Relaxed structures: amorphous SiO2/HfO2 with an oxide layer of 50% Li and 50% Tc

Each slab has the added oxide between SiO2 below and HfO2 above. Learned potentials melted, quenched and relaxed it. DFT then relaxed only its middle, for up to 12 steps.

A slab (Hf24Li4O112Si24Tc4), relaxed in r2SCAN:
168
Lattice="10.5 0 0 0 10.5 0 0 0 30" pbc="T T F"
O 3.696 0.195 5.265
O 1.957 2.213 5.303
O 0.95 10.071 5.352
O 6.264 9.827 5.465
O 7.103 7.134 5.639
O 8.821 9.131 5.648
Si 2.177 0.62 5.725
O 6.562 4.452 5.733
O 9.173 5.46 5.729
O 1.336 4.87 5.819
O 0.394 7.495 5.98
Si 5.102 0.3 6.122
O 3.919 3.954 6.078
Si 7.304 8.705 6.093
Si 10.387 9.056 6.136
O 5.554 1.892 6.241
Si 2.313 3.588 6.169
Si 7.601 5.665 6.176
Si 0.138 5.901 6.33
Si 5.445 3.518 6.536
O 2.238 0.575 7.334
O 4.855 10.169 7.606
O 2.057 3.175 7.717
O 6.982 8.707 7.707
O 10.259 9.547 7.679
O 7.612 5.646 7.798
O 0.058 5.784 7.944
O 5.776 3.847 8.126
Si 1.889 1.726 8.401
O 4.657 7.613 8.511
Si 5.565 8.991 8.472
O 0.335 1.472 8.798
Si 6.919 4.729 8.93
O 2.216 6.746 8.898
Si 10.296 10.442 9.007
Si 0.914 5.861 9.308
Si 3.731 6.622 9.457
O 2.882 2.155 9.628
O 8.007 3.758 9.652
O 3.895 4.956 9.683
O 8.85 0.07 9.757
O 1.431 4.454 10.001
O 5.713 9.529 9.971
O 6.444 5.789 10.095
O 0.851 9.794 10.079
Si 2.891 3.747 10.205
O 10.445 6.576 10.38
O 3.773 7.294 10.904
Si 8.367 3.588 11.246
Si 8.595 0.462 11.329
Si 5.638 10.089 11.479
O 4.672 0.905 11.575
O 8.555 2.048 11.554
O 3.26 3.231 11.732
O 9.684 4.422 11.703
Si 6.863 5.821 11.697
Si 0.919 10.098 11.682
Si 9.851 6.045 11.798
O 1.95 0.844 11.914
O 8.296 6.597 11.938
O 7.18 10.395 11.877
O 7.11 4.252 12.048
Si 3.337 1.643 12.131
O 9.895 10.441 12.155
Si 4.395 7.474 12.365
O 5.654 6.457 12.547
O 1.442 8.847 12.504
O 4.999 8.983 12.473
O 0.42 6.49 12.926
O 3.183 7.209 13.398
Si 1.513 7.576 13.531
O 3.526 1.618 13.807
O 7.241 8.098 14.721
O 7.411 3.9 14.883
O 2.762 5.096 15.014
O 1.359 7.814 15.066
O 3.929 9.607 15.199
Tc 3.497 0.731 15.384
Li 3.149 7.617 15.466
O 7.262 0.023 15.944
O 0.09 5.192 15.862
O 1.948 0.812 16.086
Tc 7.279 8.836 16.218
O 4.614 1.437 16.4
Tc 1.731 5.029 16.369
Tc 7.448 4.265 16.513
O 7.801 5.938 16.618
Li 9.791 6.711 16.988
O 8.794 8.464 17.041
O 1.995 3.462 17.132
O 5.878 3.761 17.114
O 5.824 8.405 17.077
O 8.751 3.29 17.171
O 2.128 6.302 17.426
Li 0.526 0.876 17.568
Li 7.183 0.985 17.595
O 7.293 9.987 18.843
O 0.334 9.926 18.864
O 3.725 9.894 18.913
O 0.283 2.106 19.008
O 7.232 2.134 19.048
O 0.25 4.642 18.989
O 3.788 4.643 19.022
O 7.345 4.651 19.025
O 0.168 7.41 18.98
O 3.788 2.162 19.068
O 3.804 7.449 19.101
O 7.292 7.473 19.159
Hf 2.061 3.459 19.349
Hf 5.506 3.489 19.339
Hf 5.505 8.663 19.318
Hf 9.012 8.692 19.329
Hf 9.063 3.468 19.376
Hf 2.047 8.696 19.361
Hf 0.283 0.769 20.54
Hf 3.778 0.775 20.498
Hf 7.26 0.788 20.541
Hf 0.262 6.041 20.522
Hf 3.787 6.028 20.536
Hf 7.298 6.04 20.564
O 5.532 10.138 20.72
O 9.032 10.148 20.733
O 2.016 4.917 20.789
O 5.547 4.907 20.79
O 9.05 4.898 20.837
O 2.014 10.105 20.776
O 2.003 2.152 20.974
O 5.537 2.174 20.985
O 9.037 2.166 20.976
O 1.982 7.439 20.956
O 5.522 7.432 20.995
O 9.058 7.442 20.996
O 0.275 1.021 22.669
O 3.771 1.022 22.668
O 7.276 1.022 22.668
O 0.276 6.271 22.667
O 3.779 6.273 22.668
O 7.281 6.272 22.665
O 0.279 3.55 22.866
O 3.78 3.549 22.868
O 7.282 3.55 22.865
O 0.279 8.799 22.863
O 3.779 8.801 22.863
O 7.277 8.8 22.86
Hf 2.029 7.689 23.15
Hf 5.528 7.688 23.148
Hf 9.028 7.688 23.147
Hf 2.028 2.438 23.154
Hf 5.531 2.439 23.153
Hf 9.029 2.437 23.154
Hf 0.279 5.024 24.254
Hf 3.78 5.024 24.255
Hf 7.282 5.027 24.253
Hf 0.277 10.274 24.253
Hf 3.777 10.275 24.253
Hf 7.277 10.272 24.252
O 2.026 1.069 24.627
O 5.525 1.07 24.624
O 9.027 1.07 24.629
O 2.03 6.319 24.623
O 5.531 6.32 24.622
O 9.029 6.323 24.625
O 2.028 3.877 24.682
O 5.532 3.88 24.679
O 9.03 3.881 24.679
O 2.028 9.128 24.675
O 5.529 9.128 24.676
O 9.026 9.129 24.672

A slab (Hf24Li4O112Si24Tc4), relaxed in r2SCAN:
168
Lattice="10.5 0 0 0 10.5 0 0 0 30" pbc="T T F"
O 6.327 1.685 5.438
O 8.274 3.358 5.357
O 5.627 4.313 5.672
O 10.084 5.055 5.766
O 4.597 10.316 5.798
O 1.891 0.118 5.897
Si 6.782 3.162 5.928
O 0.167 2.249 6.071
Si 9.652 3.538 6.213
O 1.067 7.062 6.219
O 9.02 7.674 6.238
O 9.786 10.264 6.198
O 7.184 9.766 6.3
Si 5.993 0.391 6.366
O 3.271 8.268 6.438
O 3.303 5.57 6.513
Si 3.222 9.884 6.518
Si 0.534 0.724 6.6
Si 10.114 6.482 6.576
Si 8.67 9.215 6.729
Si 4.653 4.762 6.938
Si 2.508 6.942 6.93
O 6.888 3.154 7.557
O 4.352 3.371 7.774
O 9.363 3.619 7.796
O 5.704 0.952 7.89
O 5.41 5.811 7.904
O 3.261 10.345 8.07
O 0.81 0.624 8.23
O 9.987 6.098 8.168
Si 5.638 2.513 8.363
O 8.748 9.251 8.35
O 2.224 7.022 8.523
Si 9.175 4.836 8.835
O 6.569 7.898 8.848
Si 2.168 0.381 9.12
O 7.698 5.417 9.099
Si 6.348 6.304 9.104
Si 7.9 8.591 9.552
O 5.726 2.731 9.929
Si 2.134 7.863 9.942
O 1.689 9.456 9.868
O 2.527 1.454 10.218
O 9.929 4.997 10.287
Li 9.861 2.099 10.399
O 8.852 7.57 10.389
O 8.293 2.886 10.458
O 5.642 6.01 10.543
O 7.354 9.751 10.518
O 4.78 0.345 10.556
O 0.952 7.161 10.774
Si 9.992 6.504 10.928
O 3.47 7.911 10.892
Si 6.882 2.7 11.109
Si 6.131 10.4 11.347
Si 3.574 1.044 11.454
Li 1.073 10.093 11.731
O 0.339 1.406 11.861
O 6.727 1.28 11.955
Si 5.944 5.471 12.037
O 6.323 3.9 12.108
Si 3.899 8.784 12.227
O 2.971 10.148 12.213
O 5.487 9.218 12.297
O 3.812 2.176 12.458
O 9.771 6.306 12.517
O 7.147 6.361 12.621
O 4.634 5.62 13.023
O 10.375 9.287 12.967
Li 4.482 3.548 13.267
Tc 0.232 2.09 13.488
Si 8.496 6.304 13.491
O 3.611 7.943 13.581
O 9.16 2.643 13.741
O 1.298 3.376 13.74
O 8.527 7.799 14.239
Si 4.203 6.594 14.3
Tc 9.567 9.245 14.467
O 0.564 0.808 14.594
O 8.523 5.209 14.619
O 8.494 0.073 14.748
O 5.328 3.91 14.994
O 2.954 5.942 15.147
O 5.442 6.868 15.27
O 0.093 8.914 15.746
O 6.002 1.59 15.974
O 2.993 2.395 15.96
O 0.458 5.399 16.053
Tc 6.134 3.31 16.349
Si 1.885 6.019 16.368
O 7.354 8.877 16.414
O 7.985 2.817 16.483
Hf 9.06 4.69 16.477
Hf 7.537 0.282 16.824
O 6.942 4.973 16.785
Hf 6.572 7.196 16.917
O 0.508 2.788 16.995
O 1.968 7.423 17.147
O 8.713 6.575 17.225
Li 3.337 8.978 17.164
Tc 2.157 2.995 17.273
O 2.426 4.785 17.541
O 5.139 3.471 17.796
O 4.901 8.06 17.761
O 9.105 0.253 17.947
O 6.189 0.107 18.198
O 2.213 9.913 18.527
O 9.236 4.391 18.569
O 2.597 2.189 18.733
Hf 1.175 8.154 18.942
O 6.884 6.942 19.121
O 9.615 8.334 19.11
Hf 8.904 6.453 19.156
O 4.474 5.72 19.311
O 0.569 6.259 19.354
Hf 4.935 7.658 19.62
O 0.224 1.46 19.945
Hf 5.547 4.032 19.852
Hf 9.254 10.323 19.872
O 5.162 2.132 19.969
O 2.791 7.397 19.959
Hf 6.074 0.443 20.109
Hf 2.003 0.563 20.095
O 8.023 1.531 20.059
Hf 9.346 3.102 20.112
Hf 2.329 5.42 20.148
O 4.414 9.557 20.475
O 0.648 4.067 20.643
O 7.523 4.16 20.562
O 0.709 9.536 20.582
O 7.535 9.503 20.618
O 3.726 4.012 20.726
O 2.3 0.287 22.243
O 5.801 0.291 22.244
O 9.291 0.292 22.244
O 2.3 5.538 22.248
O 5.801 5.543 22.249
O 9.292 5.543 22.25
O 2.303 3.012 22.439
O 5.804 3.014 22.444
O 9.302 3.016 22.442
O 2.302 8.261 22.441
O 5.802 8.264 22.445
O 9.301 8.264 22.442
Hf 0.553 4.127 22.73
Hf 4.053 4.128 22.73
Hf 7.552 4.132 22.733
Hf 0.553 9.376 22.726
Hf 4.054 9.376 22.727
Hf 7.552 9.381 22.73
Hf 2.303 1.54 23.826
Hf 5.803 1.541 23.83
Hf 9.301 1.542 23.828
Hf 2.302 6.791 23.83
Hf 5.803 6.792 23.834
Hf 9.301 6.793 23.833
O 0.55 0.246 24.196
O 4.052 0.246 24.198
O 7.551 0.248 24.206
O 0.551 5.497 24.201
O 4.052 5.496 24.203
O 7.55 5.499 24.212
O 0.554 2.687 24.255
O 4.052 2.687 24.256
O 7.553 2.689 24.256
O 0.553 7.939 24.256
O 4.052 7.939 24.258
O 7.554 7.94 24.258

A slab (Hf24Li4O112Si24Tc4), relaxed in r2SCAN:
168
Lattice="10.5 0 0 0 10.5 0 0 0 30" pbc="T T F"
O 10.432 10.447 5.082
O 2.629 0.649 5.183
O 0.204 5.222 5.18
O 7.85 9.579 5.205
O 2.8 4.302 5.3
O 0.784 2.546 5.36
O 5.471 4.987 5.412
O 8.093 5.905 5.371
O 9.876 7.841 5.533
O 6.049 7.687 5.564
O 5.212 10.276 5.579
Si 1.084 0.961 5.663
Si 1.238 4.073 5.761
Si 9.383 9.387 5.775
O 4.524 2.376 5.895
Si 6.55 6.152 5.878
Si 9.622 6.257 5.88
Si 4.257 4.004 5.995
Si 6.425 9.243 5.963
Si 4.026 0.804 6.051
O 1.032 0.646 7.251
O 1.184 4.244 7.373
O 9.28 9.691 7.38
O 6.723 6.075 7.472
O 9.85 6.064 7.499
O 3.598 0.367 7.585
O 4.113 4.438 7.552
O 6.734 9.429 7.565
Si 8.024 10.09 8.329
Si 2.177 0.593 8.373
O 7.815 1.216 8.419
Si 0.467 5.274 8.393
O 5.628 2.714 8.698
O 2.207 2.111 9.004
Si 4.786 4.055 8.968
O 1.672 6.154 9.026
Si 6.723 6.286 9.061
O 3.42 8.324 9.207
Si 6.776 1.92 9.475
O 10.271 4.292 9.487
O 5.803 5.105 9.62
O 5.98 7.623 9.588
O 1.63 10.233 9.627
O 8.194 6.281 9.736
O 8.258 9.396 9.75
Si 2.391 7.244 9.96
O 3.691 3.902 10.123
Si 4.611 8.009 10.32
O 6.054 0.773 10.362
Si 2.613 2.748 10.422
O 7.478 2.978 10.448
O 1.175 7.968 10.718
O 3.646 6.814 10.969
Si 1.187 9.559 11.045
Si 0.003 4.17 11.096
O 1.495 3.599 11.301
Si 8.672 6.263 11.298
Si 8.693 9.291 11.302
O 3.158 1.63 11.392
O 5.038 9.14 11.415
O 10.155 9.947 11.46
O 10.184 5.707 11.55
Si 6.027 10.395 11.707
O 8.622 7.769 11.846
O 9.454 3.25 11.934
Si 7.846 3.564 11.906
O 7.68 5.185 12.025
O 7.547 10.068 12.149
O 2.173 9.804 12.277
O 5.386 0.691 12.992
O 6.904 2.873 13.009
Li 2.859 4.113 13.097
Hf 3.091 0.801 13.189
O 4.161 2.789 13.612
Si 5.64 2.206 13.766
O 3.343 5.861 13.84
O 1.022 4.362 13.962
O 1.522 1.416 14.151
O 8.97 3.941 14.912
O 4.704 7.954 15.007
O 3.662 0.31 15.205
O 6.005 1.955 15.324
Tc 4.066 6.422 15.273
Tc 0.059 4.256 15.358
O 7.729 7.576 15.582
O 5.3 5.336 15.735
Hf 1.88 1.089 16.033
O 0.115 5.769 16.16
O 0.689 2.918 16.347
Hf 5.081 0.74 16.594
O 2.867 6.458 16.572
O 1.659 9.685 16.612
O 8.918 9.79 16.561
Li 0.399 7.867 16.655
O 6.317 9.669 16.727
O 3.41 2.181 16.937
Li 5.045 3.81 16.883
Tc 7.793 8.57 16.923
O 8.463 1.912 17.538
O 9.1 7.713 17.986
O 6.114 1.707 18.152
O 1.345 1.083 18.326
O 6.464 4.194 18.267
O 3.854 4.506 18.334
O 6.662 7.681 18.257
O 8.86 4.385 18.411
O 1.195 7.78 18.393
O 1.324 4.489 18.511
Hf 2.358 9.534 18.458
O 4.071 0.209 18.596
Hf 2.577 2.885 18.684
Tc 7.772 2.946 18.661
Hf 2.638 6.215 18.727
O 3.749 8.079 18.712
Li 7.894 6.184 18.832
Hf 5.453 7.77 19.805
Hf 10.219 7.918 19.778
O 9.389 9.789 19.79
Hf 0.019 0.88 19.904
Hf 5.356 1.069 19.922
O 9.314 2.561 19.907
Hf 10.364 4.511 19.92
Hf 5.232 4.497 19.959
O 4.075 2.664 20.093
O 4.098 6.15 20.151
O 9.302 6.205 20.198
O 6.844 2.6 20.264
O 1.322 6.188 20.34
O 1.435 9.728 20.304
O 6.196 9.727 20.336
O 1.331 2.655 20.374
O 6.599 6.079 20.424
O 5.376 7.943 21.882
O 0.128 0.846 22.005
O 0.169 4.414 21.98
O 5.385 4.456 22.009
O 0.102 7.958 21.999
O 5.462 0.976 22.135
O 2.727 4.48 22.137
O 2.65 7.942 22.078
O 2.667 0.824 22.224
Hf 1.827 2.688 22.365
O 7.922 4.181 22.427
Hf 1.62 6.142 22.384
Hf 1.538 9.638 22.448
Hf 6.653 9.637 22.371
Hf 6.863 6.007 22.555
O 7.898 8.033 22.598
O 7.973 0.548 23.023
Hf 6.774 2.486 23.513
Hf 4.137 7.915 23.492
Hf 9.501 4.366 23.611
Hf 4.256 4.616 23.646
Hf 9.559 7.708 23.649
Hf 4.189 0.729 23.745
Hf 9.734 1.029 23.744
O 3.413 2.693 23.816
O 0.497 2.692 23.891
O 5.485 6.445 23.929
O 5.432 9.452 23.941
O 0.307 6.118 23.953
O 2.993 6.233 23.982
O 8.367 6.058 24.072
O 2.882 9.575 24.054
O 10.405 9.603 24.097
O 5.945 3.971 24.433
O 8.584 2.638 24.453
O 5.714 1.419 24.753

A slab (Hf24Li4O112Si24Tc4), relaxed in r2SCAN:
168
Lattice="10.5 0 0 0 10.5 0 0 0 30" pbc="T T F"
O 8.019 7.15 5.215
O 6.321 9.27 5.321
O 5.318 6.712 5.467
O 4.869 4.063 5.608
O 8.17 0.663 5.671
O 5.598 1.404 5.843
Si 6.573 7.713 5.793
O 0.346 6.641 5.863
O 3.066 2.214 6.021
Si 6.651 0.181 6.107
O 2.818 5.676 6.114
Si 4.449 5.534 6.208
O 0.367 1.914 6.259
Si 4.62 2.615 6.34
Si 9.285 6.987 6.254
O 8.524 3.012 6.44
Si 9.27 1.555 6.536
O 1.88 10.378 6.586
Si 1.857 1.486 6.818
Si 1.638 6.504 6.864
O 9.398 8.479 6.906
O 8.886 5.684 7.136
O 2.342 7.92 7.184
O 6.735 7.722 7.413
Si 8.494 4.187 7.553
O 6.513 10.289 7.706
O 4.791 5.529 7.803
Si 1.972 9.331 7.819
O 9.37 0.597 7.859
O 4.869 2.918 7.942
Si 9.541 9.507 8.162
O 7.057 4.287 8.253
O 1.124 5.967 8.331
O 2.27 1.735 8.406
Si 6.81 8.898 8.523
O 9.59 3.572 8.581
Si 5.484 4.293 8.598
O 0.569 9.319 8.655
O 3.149 9.835 8.811
O 8.319 9.058 9.152
Si 3.024 0.807 9.537
O 5.755 8.436 9.626
Si 1 5.887 9.925
O 4.493 0.955 10.232
Si 9.566 3.62 10.219
O 5.331 4.582 10.169
O 2.311 5.046 10.429
O 10.163 5.138 10.482
O 1.117 7.376 10.586
O 8.079 3.255 10.718
O 2.054 1.055 10.799
O 0.034 2.56 10.959
Si 5.238 8.169 11.119
O 3.656 7.854 11.169
Si 5.051 0.62 11.744
Si 5.56 5.173 11.662
O 5.929 6.797 11.737
Si 1.297 2.072 11.813
Si 2.164 7.676 11.794
O 5.613 9.559 11.892
O 6.169 1.743 12.019
Si 2.615 4.881 12.02
Si 7.382 2.885 12.184
O 2.051 3.408 12.396
O 4.166 4.909 12.428
O 6.655 4.354 12.493
O 1.867 9.047 12.58
O 2.064 6.289 12.698
O 3.788 0.564 12.792
O 1.185 1.082 13.123
O 8.435 2.497 13.247
Si 2.354 10.437 13.303
Li 6.633 7.291 14.319
Li 9.164 2.16 14.749
O 0.864 4.314 14.693
O 8.274 8.414 14.713
O 2.587 10.036 14.857
O 5.139 7.801 15.323
O 5.516 0.432 15.614
O 8.987 0.423 15.638
O 9.3 6.121 15.778
Hf 4.171 9.451 15.871
O 8.445 3.529 16.028
Tc 1.727 4.12 16.107
O 6.531 5.701 16.053
Tc 8.694 9.32 16.096
O 2.244 2.511 16.202
O 3.107 5.239 16.168
O 5.165 3.022 16.302
Tc 8.164 5.128 16.508
Hf 4.647 6.439 16.831
O 10.097 8.766 16.876
Tc 5.529 1.573 17.081
O 7.323 9.187 17.201
O 3.579 8.075 17.3
O 7.177 1.498 17.375
O 0.602 4.408 17.384
O 4.111 0.112 17.584
Li 2.346 1.143 17.751
O 8.306 5.256 18.198
O 5.07 6.012 18.662
O 5.092 2.065 18.775
O 1.746 2.325 19.04
O 1.783 10.292 18.994
O 9.017 10.483 19.076
O 1.677 7.836 19.187
O 8.906 7.904 19.222
Hf 3.406 9.034 19.18
O 9.115 2.903 19.288
O 5.465 8.524 19.258
Hf 7.362 9.244 19.355
Hf 0.49 3.777 19.519
Hf 0.101 9.238 19.553
Li 7.504 3.914 19.744
O 2.183 4.955 19.754
O 3.809 0.056 20.547
O 6.963 0.281 20.509
Hf 5.512 6.823 20.477
Hf 8.871 1.449 20.583
O 10.338 5.442 20.554
O 7.084 5.552 20.591
Hf 1.995 1.228 20.665
Hf 5.307 1.544 20.741
Hf 1.703 6.536 20.687
Hf 8.762 6.594 20.744
O 3.594 7.609 20.949
O 0.162 0.18 20.95
O 7.072 2.67 21.146
O 7.14 8.046 21.122
O 3.607 2.567 21.213
O 0.279 2.682 21.204
O 0.061 7.947 21.2
O 1.862 1.49 22.807
O 5.372 1.491 22.808
O 8.867 1.492 22.808
O 1.867 6.739 22.812
O 5.362 6.74 22.815
O 8.872 6.743 22.815
O 1.871 4.018 22.996
O 5.365 4.019 23.001
O 8.868 4.018 23.001
O 1.868 9.264 23.005
O 5.367 9.267 23.003
O 8.865 9.267 23.003
Hf 0.119 2.899 23.288
Hf 3.617 2.901 23.286
Hf 7.117 2.901 23.289
Hf 0.116 8.148 23.298
Hf 3.617 8.148 23.298
Hf 7.116 8.151 23.295
Hf 1.867 0.234 24.392
Hf 5.368 0.235 24.392
Hf 8.867 0.238 24.392
Hf 1.869 5.483 24.394
Hf 5.366 5.484 24.396
Hf 8.87 5.484 24.394
O 0.116 1.528 24.763
O 3.615 1.525 24.754
O 7.119 1.53 24.764
O 0.121 4.334 24.814
O 3.617 4.331 24.821
O 7.117 4.337 24.817
O 0.121 6.777 24.772
O 3.613 6.774 24.771
O 7.117 6.777 24.766
O 0.115 9.587 24.82
O 3.619 9.584 24.824
O 7.115 9.588 24.821

A slab (Hf24Li4O112Si24Tc4), relaxed in r2SCAN:
168
Lattice="10.5 0 0 0 10.5 0 0 0 30" pbc="T T F"
O 5.676 0.878 5.23
O 5.989 3.707 5.362
O 4.788 8.552 5.446
O 7.83 5.786 5.638
O 5.156 6.067 5.993
Si 5.198 10.013 6.049
Si 5.959 2.256 6.113
Si 6.423 5.077 6.139
O -0.001 6.681 6.085
O 2.629 6.923 6.125
Si 4.192 7.309 6.352
O 2.158 2.069 6.507
O 1.403 4.589 6.502
Si 8.938 6.659 6.493
O 8.448 8.192 6.486
O 8.978 0.225 6.721
O 7.445 2.252 6.736
O 3.774 10.405 6.719
Si 1.363 6.176 6.825
O 10.113 2.678 7.028
O 6.44 9.789 7.071
O 4.737 2.256 7.213
Si 1.163 3.161 7.189
Si 3.377 1.341 7.303
Si 8.837 1.728 7.333
Si 8.029 9.513 7.279
O 6.666 4.734 7.733
O 4.245 7.67 7.95
O 8.926 6.031 8.003
O 1.363 6.406 8.453
O 6.693 7.176 8.574
O 1.645 3.34 8.744
Si 7.486 5.762 8.687
O 2.813 1.052 8.8
O 8.643 1.626 8.941
O 8.263 9.516 8.889
Si 5.213 7.354 9.19
Si 8.523 0.273 9.829
Si 2.204 2.236 9.771
O 4.614 6.016 9.941
Si 0.986 6.944 9.975
O 7.797 5.121 10.111
O 0.888 8.597 10.123
O 5.429 8.487 10.339
O 10.067 6.41 10.54
O 7.137 0.422 10.703
O 0.907 1.991 10.722
O 3.374 2.716 10.786
O 6.016 2.873 10.898
O 2.286 6.656 10.928
O 9.653 10.417 10.895
Si 8.63 5.942 11.287
Si 3.766 6.139 11.351
Si 0.371 9.439 11.395
O 7.519 7.195 11.473
Tc 6.189 1.481 11.781
Si 6.087 7.924 11.756
O 4.762 0.642 11.951
O 1.388 10.482 12.147
O 3.406 4.828 12.238
Si 0.954 1.549 12.283
Si 3.384 3.235 12.331
O 4.808 6.989 12.286
O 8.896 5.141 12.59
O 10.387 8.47 12.595
O 6.404 9.041 12.854
O 2.066 2.515 13.019
O 7.41 1.704 13.095
O 10.108 1.717 13.171
O 4.697 2.843 13.25
O 8.704 10.101 13.877
Si 8.768 1.24 13.955
Si 9.717 8.767 14.035
Li 8.683 5.681 14.238
O 8.627 7.62 14.377
O 3.106 0.483 14.682
Hf 6.964 8.726 14.781
Si 4.907 3.22 14.903
O 4.924 8.815 14.897
O 5.916 4.458 15.116
Li 2.124 2.131 15.163
O 0.137 9.098 15.274
O 8.55 1.866 15.388
O 3.396 3.558 15.45
O 5.548 1.88 15.556
Tc 3.671 9.724 15.688
O 2.488 8.52 15.861
O 7.237 10.082 16.148
O 0.567 3.846 16.217
O 8.515 5.033 16.199
O 6.823 7.477 16.498
O 4.249 6.091 16.555
O 1.056 6.376 16.626
O 1.439 1.149 16.709
Hf 2.588 5.102 16.651
Hf 7.069 1.737 16.828
Hf 6.082 5.558 16.838
Hf 0.592 8.231 17.035
Tc 9.683 4.23 17.194
O 4.199 10.29 17.184
O 8.827 2.844 17.712
O 6.353 3.509 17.722
O 9.311 8.311 17.906
Hf 7.473 8.965 17.912
O 1.796 9.154 18.253
O 7.034 0.485 18.408
Tc 1.054 1.304 18.38
O 2.713 4.751 18.499
O 0.718 2.953 18.622
O 9.791 5.275 18.565
O 10.093 0.492 18.735
O 5.967 5.769 18.874
O 6.029 8.651 19.261
O 2.379 0.937 19.423
Hf 6.022 3.803 19.813
O 5.333 1.975 20.05
O 1.095 7.153 20.024
Hf 2.405 8.932 20.117
Hf 6.043 0.126 20.262
Hf 2.576 5.616 20.295
O 7.995 7.089 20.331
O 3.791 7.269 20.27
Hf 9.815 6.256 20.437
Hf 5.988 6.987 20.438
Li 9.594 10.486 20.644
O 7.634 4.348 20.75
O 4.386 4.621 20.783
O 0.75 4.77 20.842
O 4.19 9.918 20.804
Li 3.447 1.438 20.894
O 0.824 9.69 20.898
O 7.783 9.977 20.851
O 2.546 0.637 22.444
O 6.045 0.641 22.445
O 9.538 0.642 22.445
O 2.547 5.887 22.443
O 6.044 5.89 22.443
O 9.538 5.891 22.444
O 2.55 3.361 22.635
O 6.05 3.364 22.641
O 9.55 3.366 22.641
O 2.551 8.612 22.637
O 6.051 8.614 22.641
O 9.549 8.616 22.641
Hf 0.8 4.478 22.927
Hf 4.3 4.479 22.928
Hf 7.799 4.481 22.93
Hf 0.801 9.728 22.928
Hf 4.301 9.728 22.929
Hf 7.799 9.731 22.932
Hf 2.55 1.892 24.028
Hf 6.05 1.893 24.031
Hf 9.549 1.895 24.03
Hf 2.551 7.141 24.026
Hf 6.05 7.141 24.029
Hf 9.549 7.144 24.029
O 0.797 0.599 24.398
O 4.301 0.599 24.4
O 7.795 0.602 24.405
O 0.797 5.849 24.396
O 4.3 5.848 24.399
O 7.795 5.851 24.402
O 0.803 3.04 24.454
O 4.298 3.04 24.455
O 7.801 3.043 24.456
O 0.802 8.289 24.453
O 4.299 8.29 24.455
O 7.801 8.293 24.457
